Relaxed point defects in ScGaO3 (P63cm)

Each is one defect in a periodic cell, named by the atoms that it adds and removes. Nearby atoms may have rearranged, and its site needn't be the most stable one. Unless it was free, the lattice is the bulk crystal's, which may come from another functional.

Nb in place of one Sc atom (Ga18NbO54Sc17, charge +2), loosely relaxed in r2SCAN:
90
Lattice="8.579 4.9531 0 0 9.9061 0 0 0 11.5071" pbc="T T T"
Sc 2.859 4.952 0.004
Sc 5.694 6.63 0.465
Sc 2.896 8.246 0.465
Sc 8.564 8.29 0.465
Sc 8.564 11.521 0.465
Sc 2.896 11.563 0.465
Sc 5.694 13.18 0.464
O 1.974 3.42 1.193
O 4.627 4.95 1.194
O 7.76 6.371 1.19
O 1.973 6.484 1.193
O 4.847 8.395 1.22
O 1.636 9.904 1.189
O 7.459 9.905 1.22
O 4.848 11.414 1.219
O 7.759 13.439 1.194
O 5.74 6.609 2.849
O 8.558 8.237 2.85
O 2.853 8.276 2.85
O 2.853 11.53 2.848
O 8.557 11.57 2.85
O 5.74 13.196 2.85
Ga 1.899 3.29 3.127
Ga 4.776 4.949 3.128
Ga 1.897 6.611 3.128
Ga 7.626 6.598 3.16
Ga 4.766 8.255 3.153
Ga 1.9 9.904 3.16
Ga 7.619 9.903 3.152
Ga 4.766 11.55 3.151
Ga 7.626 13.21 3.162
O 2.858 4.951 3.405
O 5.717 9.903 3.441
O 8.577 14.857 3.45
O 1.822 3.158 5.019
O 4.928 4.951 5.019
O 1.822 6.745 5.019
O 7.54 6.748 5.039
O 4.682 8.111 5.037
O 2.072 9.905 5.039
O 7.788 9.905 5.036
O 4.682 11.697 5.036
O 7.54 13.061 5.041
Sc 2.858 4.951 5.745
Sc 8.577 4.952 5.744
Sc 5.717 9.904 5.773
Sc 5.714 6.607 6.188
Sc 2.864 8.253 6.187
Sc 8.575 8.258 6.187
Sc 8.575 11.55 6.188
Sc 2.864 11.556 6.187
Sc 5.714 13.201 6.187
O 0.87 1.508 6.963
O 3.734 3.434 6.978
O 1.107 4.951 6.978
O 6.834 4.951 6.962
O 3.733 6.468 6.978
O 0.87 8.395 6.961
O 6.596 8.384 6.989
O 3.963 9.904 6.99
O 6.595 11.424 6.991
O 2.849 1.655 8.695
O 0.008 3.296 8.696
O 5.718 3.312 8.696
O 0.007 6.609 8.695
O 5.718 6.592 8.693
O 2.849 8.249 8.695
Ga 0.96 1.664 8.843
Ga 6.656 4.952 8.842
Ga 0.959 8.24 8.842
Ga 3.81 3.303 8.894
Ga 0.954 4.952 8.894
Ga 3.81 6.6 8.894
Ga 6.673 8.249 8.906
Ga 3.806 9.904 8.906
Ga 6.673 11.56 8.908
O 2.858 4.952 9.221
O 8.578 4.953 9.23
O 5.717 9.905 9.227
O 0.974 1.685 10.802
O 3.896 3.153 10.811
O 0.781 4.952 10.812
O 6.627 4.951 10.799
O 3.897 6.75 10.811
O 6.759 8.098 10.82
O 0.972 8.217 10.8
O 3.632 9.903 10.82
O 6.759 11.709 10.821
Nb 8.573 4.95 11.453
Sc 5.718 9.904 11.499

Nb in place of one Sc atom (Ga18NbO54Sc17, atomic moments summing to 1.8 μB), relaxed in r2SCAN:
90
Lattice="8.579 4.9531 0 0 9.9061 0 0 0 11.5071" pbc="T T T"
Sc 2.859 8.254 0.45
Sc 5.719 13.207 0.444
Sc 2.853 1.647 0.458
Sc 0.004 6.599 0.457
Sc 5.722 6.609 0.457
Nb 8.578 8.254 0.491
O 2.062 3.465 1.237
O 4.615 4.957 1.224
O 7.692 6.383 1.235
O 1.994 6.465 1.226
O 4.839 8.399 1.225
O 1.744 9.895 1.226
O 7.402 9.957 1.237
O 4.838 11.422 1.224
O 7.707 13.336 1.223
O 8.577 8.252 2.809
O 0.01 6.596 2.904
O 5.718 6.612 2.902
O 2.859 8.251 2.907
O 2.851 11.547 2.902
O 5.719 13.205 2.9
Ga 1.921 3.301 3.146
Ga 4.775 4.954 3.143
Ga 1.911 6.604 3.148
Ga 7.621 6.587 3.146
Ga 4.76 8.254 3.147
Ga 1.908 9.896 3.147
Ga 7.614 9.915 3.146
Ga 4.757 11.56 3.143
Ga 7.625 13.194 3.143
O 2.869 4.957 3.455
O 0.001 9.89 3.455
O 5.706 9.907 3.455
O 1.808 3.161 5.031
O 4.937 4.954 5.043
O 1.824 6.745 5.048
O 7.554 6.756 5.031
O 4.683 8.111 5.047
O 2.07 9.904 5.047
O 7.794 9.889 5.032
O 4.679 11.703 5.042
O 7.541 13.058 5.043
Sc 2.862 4.955 5.751
Sc 0.002 9.901 5.751
Sc 5.714 9.904 5.751
Sc 0.001 6.602 6.199
Sc 5.719 6.603 6.199
Sc 2.86 8.254 6.202
Sc 8.578 8.253 6.207
Sc 2.86 11.554 6.199
Sc 5.719 13.207 6.202
O 0.871 1.512 6.972
O 3.725 3.441 6.97
O 1.114 4.949 6.973
O 6.838 4.957 6.97
O 3.735 6.461 6.974
O 0.87 8.392 6.973
O 6.594 8.394 6.973
O 3.974 9.908 6.974
O 6.594 11.41 6.97
O 2.859 1.653 8.644
O 5.719 3.302 8.631
O 0.001 6.602 8.643
O 5.721 6.606 8.644
O 2.861 8.255 8.642
O 0 3.303 8.661
Ga 0.958 1.651 8.893
Ga 3.816 3.3 8.895
Ga 0.952 4.956 8.895
Ga 6.669 4.952 8.895
Ga 3.817 6.609 8.897
Ga 0.955 8.251 8.896
Ga 6.67 8.253 8.894
Ga 3.808 9.907 8.897
Ga 6.674 11.561 8.894
O 0.003 0.002 9.191
O 2.859 4.956 9.191
O 5.719 9.904 9.19
O 1.058 1.775 10.796
O 3.898 3.161 10.788
O 6.508 4.946 10.787
O 0.795 4.978 10.797
O 3.896 6.749 10.792
O 1.036 8.106 10.79
O 6.727 8.105 10.796
O 3.644 9.904 10.791
O 6.749 11.7 10.786
Sc 2.877 4.962 11.501
Sc 0.001 9.884 11.499
Sc 5.701 9.916 11.5

Nb in place of one Sc atom (Ga18NbO54Sc17, charge +1, atomic moments summing to 0.9 μB), loosely relaxed in r2SCAN:
90
Lattice="8.579 4.9531 0 0 9.9061 0 0 0 11.5071" pbc="T T T"
Sc 2.86 4.955 0.001
Sc 2.875 1.662 0.447
Sc 0.001 3.32 0.448
Sc 5.707 6.618 0.454
Sc 2.876 8.251 0.452
Sc 8.568 11.529 0.463
Sc 5.698 13.183 0.463
O 1.987 3.442 1.215
O 4.62 4.954 1.207
O 7.744 6.428 1.203
O 1.981 6.477 1.207
O 4.842 8.389 1.218
O 1.694 9.921 1.202
O 7.458 9.901 1.221
O 4.844 11.409 1.221
O 7.716 13.366 1.215
O 5.735 6.608 2.868
O 8.57 8.243 2.875
O 2.853 8.271 2.869
O 2.852 11.544 2.876
O 8.568 11.555 2.877
O 5.722 13.198 2.879
Ga 1.903 3.297 3.138
Ga 4.774 4.951 3.135
Ga 1.901 6.61 3.134
Ga 4.764 8.253 3.145
Ga 7.623 9.898 3.147
Ga 4.759 11.551 3.147
Ga 7.628 6.601 3.153
Ga 1.902 9.908 3.153
Ga 7.621 13.2 3.155
O 2.861 4.955 3.429
O 5.716 9.902 3.443
O 8.575 14.853 3.447
O 1.823 3.159 5.033
O 4.931 4.953 5.03
O 1.822 6.748 5.029
O 7.544 6.744 5.041
O 4.681 8.108 5.036
O 2.067 9.906 5.041
O 7.786 9.902 5.039
O 4.68 11.695 5.04
O 7.541 13.063 5.042
Sc 2.859 4.953 5.749
Sc 8.578 4.952 5.75
Sc 5.717 9.903 5.762
Sc 5.716 6.606 6.193
Sc 2.861 8.253 6.192
Sc 8.576 8.256 6.198
Sc 2.86 11.555 6.198
Sc 8.574 11.551 6.193
Sc 5.715 13.201 6.193
O 0.869 1.507 6.978
O 3.733 3.439 6.972
O 1.111 4.953 6.972
O 6.836 4.951 6.968
O 3.732 6.467 6.974
O 0.87 8.395 6.967
O 6.591 8.387 6.979
O 3.967 9.902 6.98
O 6.591 11.417 6.979
O 2.861 1.653 8.666
O 0 3.305 8.664
O 5.717 3.302 8.661
O -0.001 6.603 8.66
O 5.716 6.599 8.668
O 2.856 8.25 8.67
Ga 0.964 1.671 8.881
Ga 3.813 3.303 8.892
Ga 0.951 4.955 8.893
Ga 6.656 4.952 8.861
Ga 3.811 6.603 8.893
Ga 0.96 8.24 8.86
Ga 6.672 8.251 8.899
Ga 3.808 9.904 8.899
Ga 6.671 11.557 8.901
O 0.003 0.003 9.235
O 2.858 4.953 9.206
O 5.716 9.903 9.21
O 1.034 1.796 10.798
O 3.897 3.162 10.799
O 6.554 4.924 10.783
O 0.788 4.956 10.799
O 3.896 6.748 10.8
O 0.984 8.139 10.784
O 6.754 8.102 10.805
O 3.639 9.901 10.806
O 6.752 11.696 10.807
Sc 5.718 9.903 11.501
Nb 8.568 14.845 11.47
